Relaxed structures: CaAgRhH6

A uniaxial stress strained CaAgRhH6 along [001]. Positive strain is tensile. The atoms and the rest of the lattice relaxed, so that the only stress is the imposed one.

CaAgRhH6 (F-43m), relaxed in vdW-DF2 (VASP):
{"group": "F-43m", "cell": {"a": 7.23}, "sites": [["Ag", "4b", 0, 0, 0.5], ["Ca", "4a", 0, 0, 0], ["H", "24g", 0.0165, 0.25, 0.25], ["Rh", "4c", 0.25, 0.25, 0.25]]}

CaAgRhH6 (F-43m), relaxed in LDA (SIESTA):
{"group": "F-43m", "cell": {"a": 6.815}, "sites": [["Ag", "4b", 0, 0, 0.5], ["Ca", "4a", 0, 0, 0], ["H", "24g", 0.0069, 0.25, 0.75], ["Rh", "4d", 0.25, 0.25, 0.75]]}

CaAgRhH6 (F-43m), -1.5% uniaxial strain along [001], relaxed in r2SCAN (our DFT code):
{"group": "I-4m2", "cell": {"a": 4.98, "c": 6.906}, "sites": [["Ag", "2b", 0, 0, 0.5], ["Ca", "2a", 0, 0, 0], ["H", "4f", 0, 0.5, 0.511], ["H", "8h", 0.2345, 0.2655, 0.75], ["Rh", "2d", 0, 0.5, 0.75]]}

CaAgRhH6 (F-43m), -1.5% uniaxial strain along [001], relaxed in PBEsol (our DFT code):
{"group": "I-4m2", "cell": {"a": 4.906, "c": 6.802}, "sites": [["Ag", "2b", 0, 0, 0.5], ["Ca", "2a", 0, 0, 0], ["H", "4f", 0, 0.5, 0.5065], ["H", "8h", 0.239, 0.261, 0.75], ["Rh", "2d", 0, 0.5, 0.75]]}

CaAgRhH6 (F-43m), -1.5% uniaxial strain along [001], relaxed in vdW-DF2 (VASP):
{"group": "I-4m2", "cell": {"a": 5.137, "c": 7.121}, "sites": [["Ag", "2b", 0, 0, 0.5], ["Ca", "2a", 0, 0, 0], ["H", "4f", 0, 0.5, 0.0132], ["H", "8h", 0.2324, 0.2676, 0.25], ["Rh", "2c", 0, 0.5, 0.25]]}

CaAgRhH6 (F-43m), -1.5% uniaxial strain along [001], relaxed in LDA (SIESTA):
{"group": "I-4m2", "cell": {"a": 4.844, "c": 6.713}, "sites": [["Ag", "2b", 0, 0, 0.5], ["Ca", "2a", 0, 0, 0], ["H", "4f", 0, 0.5, 0.0034], ["H", "8h", 0.2419, 0.2581, 0.25], ["Rh", "2c", 0, 0.5, 0.25]]}

CaAgRhH6 (F-43m), -0.75% uniaxial strain along [001], relaxed in r2SCAN (our DFT code):
{"group": "I-4m2", "cell": {"a": 4.969, "c": 6.959}, "sites": [["Ag", "2b", 0, 0, 0.5], ["Ca", "2a", 0, 0, 0], ["H", "4f", 0, 0.5, 0.0127], ["H", "8h", 0.2351, 0.2649, 0.25], ["Rh", "2c", 0, 0.5, 0.25]]}

CaAgRhH6 (F-43m), -0.75% uniaxial strain along [001], relaxed in PBEsol (our DFT code):
{"group": "I-4m2", "cell": {"a": 4.894, "c": 6.854}, "sites": [["Ag", "2b", 0, 0, 0.5], ["Ca", "2a", 0, 0, 0], ["H", "4f", 0, 0.5, 0.5082], ["H", "8h", 0.2395, 0.2605, 0.75], ["Rh", "2d", 0, 0.5, 0.75]]}

CaAgRhH6 (F-43m), -0.75% uniaxial strain along [001], relaxed in vdW-DF2 (VASP):
{"group": "I-4m2", "cell": {"a": 5.124, "c": 7.176}, "sites": [["Ag", "2b", 0, 0, 0.5], ["Ca", "2a", 0, 0, 0], ["H", "4f", 0, 0.5, 0.5149], ["H", "8h", 0.2329, 0.2671, 0.75], ["Rh", "2d", 0, 0.5, 0.75]]}

CaAgRhH6 (F-43m), -0.75% uniaxial strain along [001], relaxed in LDA (SIESTA):
{"group": "I-4m2", "cell": {"a": 4.831, "c": 6.764}, "sites": [["Ag", "2b", 0, 0, 0.5], ["Ca", "2a", 0, 0, 0], ["H", "4f", 0, 0.5, 0.5051], ["H", "8h", 0.2425, 0.2575, 0.75], ["Rh", "2d", 0, 0.5, 0.75]]}

CaAgRhH6 (F-43m), +0.75% uniaxial strain along [001], relaxed in r2SCAN (our DFT code):
{"group": "I-4m2", "cell": {"a": 4.947, "c": 7.064}, "sites": [["Ag", "2b", 0, 0, 0.5], ["Ca", "2a", 0, 0, 0], ["H", "4f", 0, 0.5, 0.5161], ["H", "8h", 0.2361, 0.2639, 0.75], ["Rh", "2d", 0, 0.5, 0.75]]}

CaAgRhH6 (F-43m), +0.75% uniaxial strain along [001], relaxed in PBEsol (our DFT code):
{"group": "I-4m2", "cell": {"a": 4.872, "c": 6.957}, "sites": [["Ag", "2b", 0, 0, 0.5], ["Ca", "2a", 0, 0, 0], ["H", "4f", 0, 0.5, 0.5116], ["H", "8h", 0.2406, 0.2594, 0.75], ["Rh", "2d", 0, 0.5, 0.75]]}

CaAgRhH6 (F-43m), +0.75% uniaxial strain along [001], relaxed in vdW-DF2 (VASP):
{"group": "I-4m2", "cell": {"a": 5.101, "c": 7.284}, "sites": [["Ag", "2b", 0, 0, 0.5], ["Ca", "2a", 0, 0, 0], ["H", "4f", 0, 0.5, 0.5182], ["H", "8h", 0.234, 0.266, 0.75], ["Rh", "2d", 0, 0.5, 0.75]]}

CaAgRhH6 (F-43m), +0.75% uniaxial strain along [001], relaxed in LDA (SIESTA):
{"group": "I-4m2", "cell": {"a": 4.808, "c": 6.866}, "sites": [["Ag", "2b", 0, 0, 0.5], ["Ca", "2a", 0, 0, 0], ["H", "4f", 0, 0.5, 0.5086], ["H", "8h", 0.2437, 0.2563, 0.75], ["Rh", "2d", 0, 0.5, 0.75]]}

CaAgRhH6 (F-43m), +1.5% uniaxial strain along [001], relaxed in r2SCAN (our DFT code):
{"group": "I-4m2", "cell": {"a": 4.936, "c": 7.117}, "sites": [["Ag", "2b", 0, 0, 0.5], ["Ca", "2a", 0, 0, 0], ["H", "4f", 0, 0.5, 0.5177], ["H", "8h", 0.2366, 0.2634, 0.75], ["Rh", "2d", 0, 0.5, 0.75]]}

CaAgRhH6 (F-43m), +1.5% uniaxial strain along [001], relaxed in PBEsol (our DFT code):
{"group": "I-4m2", "cell": {"a": 4.861, "c": 7.009}, "sites": [["Ag", "2b", 0, 0, 0.5], ["Ca", "2a", 0, 0, 0], ["H", "4f", 0, 0.5, 0.5133], ["H", "8h", 0.2411, 0.2589, 0.75], ["Rh", "2d", 0, 0.5, 0.75]]}

CaAgRhH6 (F-43m), +1.5% uniaxial strain along [001], relaxed in vdW-DF2 (VASP):
{"group": "I-4m2", "cell": {"a": 5.089, "c": 7.338}, "sites": [["Ag", "2b", 0, 0, 0.5], ["Ca", "2a", 0, 0, 0], ["H", "4f", 0, 0.5, 0.5197], ["H", "8h", 0.2345, 0.2655, 0.75], ["Rh", "2d", 0, 0.5, 0.75]]}

CaAgRhH6 (F-43m), +1.5% uniaxial strain along [001], relaxed in LDA (SIESTA):
{"group": "I-4m2", "cell": {"a": 4.797, "c": 6.917}, "sites": [["Ag", "2b", 0, 0, 0.5], ["Ca", "2a", 0, 0, 0], ["H", "4f", 0, 0.5, 0.5103], ["H", "8h", 0.2442, 0.2558, 0.75], ["Rh", "2d", 0, 0.5, 0.75]]}

CaAgRhH6 (F-43m), +1.5% uniaxial strain along [001], other dimensions held, relaxed in r2SCAN (our DFT code):
{"group": "I-4m2", "cell": {"a": 4.958, "c": 7.117}, "sites": [["Ag", "2b", 0, 0, 0.5], ["Ca", "2a", 0, 0, 0], ["H", "4f", 0, 0.5, 0.5176], ["H", "8h", 0.2357, 0.2643, 0.75], ["Rh", "2d", 0, 0.5, 0.75]]}

CaAgRhH6 (F-43m), +1.5% uniaxial strain along [001], other dimensions held, relaxed in PBEsol (our DFT code):
{"group": "I-4m2", "cell": {"a": 4.883, "c": 7.009}, "sites": [["Ag", "2b", 0, 0, 0.5], ["Ca", "2a", 0, 0, 0], ["H", "4f", 0, 0.5, 0.5132], ["H", "8h", 0.2401, 0.2599, 0.75], ["Rh", "2d", 0, 0.5, 0.75]]}

CaAgRhH6 (F-43m), +1.5% uniaxial strain along [001], other dimensions held, relaxed in vdW-DF2 (VASP):
{"group": "I-4m2", "cell": {"a": 5.112, "c": 7.338}, "sites": [["Ag", "2b", 0, 0, 0.5], ["Ca", "2a", 0, 0, 0], ["H", "4f", 0, 0.5, 0.5197], ["H", "8h", 0.2336, 0.2664, 0.75], ["Rh", "2d", 0, 0.5, 0.75]]}

CaAgRhH6 (F-43m), +1.5% uniaxial strain along [001], other dimensions held, relaxed in LDA (SIESTA):
{"group": "I-4m2", "cell": {"a": 4.819, "c": 6.917}, "sites": [["Ag", "2b", 0, 0, 0.5], ["Ca", "2a", 0, 0, 0], ["H", "4f", 0, 0.5, 0.5102], ["H", "8h", 0.2432, 0.2568, 0.75], ["Rh", "2d", 0, 0.5, 0.75]]}
